Relaxed structures: P4/nmm AgLaOS(001) on Amm2 BaTiO3(100)

1 cell of AgLaOS(001) on 1 of BaTiO3(100), with [010] along [011]; the film is strained by −0.8% and −1.1% in the plane and +1.3% along its normal. The learned potential PET-MAD placed the film on the substrate, for up to three pairs of terminations. DFT then relaxed up to 6 Å on each side of the interface, with the rest of the substrate held and the rest of the film rigid, and the same atoms of each slab alone.

The interface (4 Ag, 5 Ba, 4 La, 19 O, 4 S and 5 Ti atoms), relaxed in r2SCAN+rVV10:
41
Lattice="4.0134 0 0 0.0106 4.0134 0 0 0 50.4" pbc="T T F"
O 2.067 2.065 6.825
Ba 0.015 4.011 6.873
O 2.048 0.068 8.732
O 0.071 2.046 8.732
Ti 1.984 1.973 8.717
Ba 0.006 0.003 10.768
O 2.067 2.062 10.76
O 2.055 0.081 12.73
Ti 1.97 1.965 12.73
O 0.087 2.055 12.73
Ba 0.005 0.005 14.716
O 2.067 2.062 14.716
O 2.055 0.081 16.702
Ti 1.97 1.965 16.702
O 0.087 2.055 16.702
Ba 0.005 0.005 18.688
O 2.067 2.062 18.688
O 2.057 0.091 20.671
Ti 1.961 1.954 20.67
O 0.096 2.054 20.67
O 2.071 2.077 22.658
Ba 0.016 4.01 22.664
O 2.071 0.118 24.602
Ti 1.951 1.923 24.611
O 0.104 2.021 24.599
Ag 0.031 3.799 26.3
S 2.057 2.423 27.246
La 0.053 0.964 29.137
O 2.061 0.935 30.391
O 0.059 2.948 30.366
La 2.065 2.947 31.631
S 0.053 0.941 33.184
Ag 2.059 0.941 34.943
Ag 0.059 2.948 34.944
S 2.065 2.947 36.702
La 0.053 0.94 38.256
O 2.06 0.94 39.526
O 0.059 2.947 39.505
La 2.064 2.946 40.739
S 0.054 0.951 42.387
Ag 2.062 0.9 43.628

The strained slab of P4/nmm AgLaOS(001) alone (4 Ag, 4 La, 4 O and 4 S atoms), relaxed in r2SCAN+rVV10:
16
Lattice="4.0134 0 0 0.0106 4.0134 0 0 0 30.72" pbc="T T F"
Ag 0.059 2.926 6.676
S 2.066 2.946 7.911
La 0.05 0.935 9.548
O 2.058 0.935 10.805
O 0.057 2.942 10.783
La 2.063 2.942 12.046
S 0.051 0.936 13.599
Ag 2.056 0.935 15.358
Ag 0.057 2.942 15.359
S 2.063 2.942 17.117
La 0.05 0.935 18.672
O 2.058 0.934 19.941
O 0.056 2.941 19.921
La 2.061 2.94 21.154
S 0.052 0.945 22.803
Ag 2.06 0.895 24.044

The interface (4 Ag, 5 Ba, 4 La, 19 O, 4 S and 5 Ti atoms), relaxed in r2SCAN+rVV10:
41
Lattice="4.0134 0 0 0.0106 4.0134 0 0 0 51.2" pbc="T T F"
O 2.101 0.146 6.893
O 0.157 2.097 6.892
Ti 1.956 1.95 7.013
Ba 0.008 0.006 8.81
O 2.075 2.068 8.892
O 2.066 0.1 10.879
Ti 1.951 1.947 10.895
O 0.108 2.064 10.878
Ba 0.005 0.005 12.86
O 2.067 2.062 12.86
O 2.055 0.081 14.845
Ti 1.97 1.965 14.845
O 0.087 2.055 14.845
Ba 0.005 0.005 16.831
O 2.067 2.062 16.831
O 2.055 0.081 18.817
Ti 1.97 1.965 18.817
O 0.087 2.055 18.817
Ba 0.007 0.001 20.79
O 2.066 2.058 20.797
O 2.052 0.07 22.81
O 0.08 2.041 22.802
Ti 1.978 1.957 22.8
O 2.075 2.076 24.713
Ba 0.019 3.991 24.759
Ag 2.009 1.865 26.906
S 0.01 1.659 28.229
La 2.022 3.708 29.858
O 2.017 1.699 31.096
O 0.016 3.705 31.117
La 0.011 1.698 32.355
S 2.022 3.705 33.908
Ag 2.018 1.699 35.667
Ag 0.014 3.705 35.667
S 0.01 1.698 37.426
La 2.022 3.704 38.98
O 2.017 1.698 40.229
O 0.016 3.704 40.25
La 0.009 1.697 41.463
S 2.023 3.715 43.111
Ag 0.018 3.664 44.352
